Relaxed surfaces of LaYIn2Bi4 (Pm)

Miller indices refer to the conventional cell with roughly a = 4.6 Å, b = 4.4 Å, c = 11.9 Å, beta = 100.2°. A slab's termination, or an adsorbate's site, needn't be the most stable one. Unless it was free, the lattice is the bulk crystal's, which may come from another functional.

A (001) slab (4 Bi, 2 In, 1 La and 1 Y atoms), relaxed in r2SCAN+rVV10 with the first 4 atoms held:
8
Lattice="4.4244 0 0 0 4.6496 0 0 0 25.2108" pbc="T T F"
Bi 0 3.505 11.419
Bi 2.212 1.17 11.463
Y 2.212 3.487 13.916
Bi 0 1.169 14.792
Bi 2.212 3.499 8.064
La 0 1.174 8.779
In 2.212 1.182 17.228
In 0 3.505 17.237

A (001) slab (4 Bi, 2 In, 1 La and 1 Y atoms), relaxed in r2SCAN+rVV10 with the first 4 atoms held:
8
Lattice="4.4244 0 0 0 4.6496 0 0 0 25.1935" pbc="T T F"
Bi 2.212 3.493 10.401
La 0 1.179 11.392
Bi 2.212 1.17 14.044
Bi 0 3.505 14
In 2.212 1.154 7.959
In 0 3.472 7.963
Y 2.212 3.489 16.511
Bi 0 1.165 17.203

A (11-2) slab (16 Bi, 8 In, 4 La and 4 Y atoms), relaxed in r2SCAN+rVV10 with the first 16 atoms held:
32
Lattice="6.4183 0 0 -1.1973 12.7239 0 0 0 25.4398" pbc="T T F"
La -0.344 10.622 10.771
Bi 2.539 0.926 11.229
Bi 5.741 0.964 11.205
In 1.797 6.937 11.229
In 5.215 7.418 11.242
Bi 2.858 9.707 11.151
Bi 4.215 4.654 11.38
Y 1.001 3.845 11.718
La 3.025 11.874 13.722
Bi -0.192 10.959 14.102
Bi 2.691 2.215 14.156
Bi 5.907 2.177 14.18
In 5.165 8.188 14.18
In 2.165 8.669 14.193
Bi 1.165 5.905 14.331
Y 4.37 5.096 14.669
La 2.759 9.378 8.009
Bi -0.454 8.451 8.086
Bi 1.308 12.433 8.136
In 4.945 5.649 8.325
Bi 4.428 12.427 8.283
Bi 0.807 3.352 8.401
In 1.872 6.044 8.408
Y 4.058 2.599 8.932
La 1.181 0.436 16.641
In 1.969 9.643 17.001
Bi 5.994 3.464 17.108
In 5.33 9.966 17.094
Bi 3.21 12.299 17.154
Bi 2.762 3.5 17.263
Y 1.298 6.356 17.269
Bi 4.495 7.116 17.34

A (110) slab (16 Bi, 8 In, 4 La and 4 Y atoms), relaxed in r2SCAN+rVV10 with the first 12 atoms held:
32
Lattice="6.4183 0 0 -1.5156 11.8023 0 0 0 27.752" pbc="T T F"
In 4.847 5.283 12.124
Bi 1.024 11.488 12.299
Bi 4.225 11.533 12.297
In 1.847 5.693 12.375
Bi -0.51 7.721 13.441
La 2.706 8.704 13.57
Y 1.001 1.969 14.182
Bi 4.215 2.839 14.294
In 1.797 4.891 15.305
Bi 1.175 11.141 15.479
Bi 4.392 11.096 15.48
In 5.215 5.301 15.556
Bi 3.939 3.403 7.934
Y 0.788 2.668 8.295
In 1.463 5.638 9.013
Bi 0.869 11.776 9.088
Bi 4.138 11.775 9.095
In 4.822 5.861 9.213
Bi 2.565 8.12 10.149
La -0.634 9.019 10.412
Y 4.066 2.318 11.008
Bi 0.865 3.19 11.268
Bi 2.813 7.368 16.589
La -0.383 8.361 16.798
Y 4.342 1.638 17.223
Bi 1.146 2.505 17.466
In 5.031 4.71 18.482
In 1.993 5.024 18.729
Bi 1.347 10.866 18.702
Bi 4.389 10.89 18.69
La 2.918 8.015 19.71
Bi -0.268 7.036 19.901

A (11-1) slab (16 Bi, 8 In, 4 La and 4 Y atoms), relaxed in r2SCAN+rVV10 with the first 13 atoms held:
32
Lattice="6.4183 0 0 1.8527 11.8458 0 0 0 27.243" pbc="T T F"
Y 1.001 3.046 11.116
In 1.797 6.162 11.412
In 5.215 6.625 11.544
La 6.075 9.846 11.886
Bi 2.858 8.864 12.027
Bi 5.907 0.818 13.084
Bi 2.691 0.86 13.071
Bi 1.165 4.391 14.159
Y 4.37 3.523 14.285
In 5.165 6.639 14.582
In 2.165 7.102 14.714
La 3.025 10.323 15.056
Bi 6.226 9.342 15.196
Bi 0.898 3.269 7.853
In 4.919 5.649 8.281
Y 4.15 2.611 8.39
In 1.845 5.953 8.442
Bi 5.966 8.385 8.716
La 2.769 9.248 8.875
Bi 5.777 0.248 9.749
Bi 2.527 0.259 9.776
Bi 4.228 3.922 11.127
Bi 2.868 1.324 16.281
Bi 6.07 1.357 16.269
Y 1.279 4.049 17.304
Bi 4.481 4.901 17.341
In 1.98 7.366 17.675
In 5.342 7.692 17.852
La 6.369 10.885 18.205
Bi 3.184 9.927 18.489
Bi 2.843 1.887 19.312
Bi 6.111 1.992 19.323
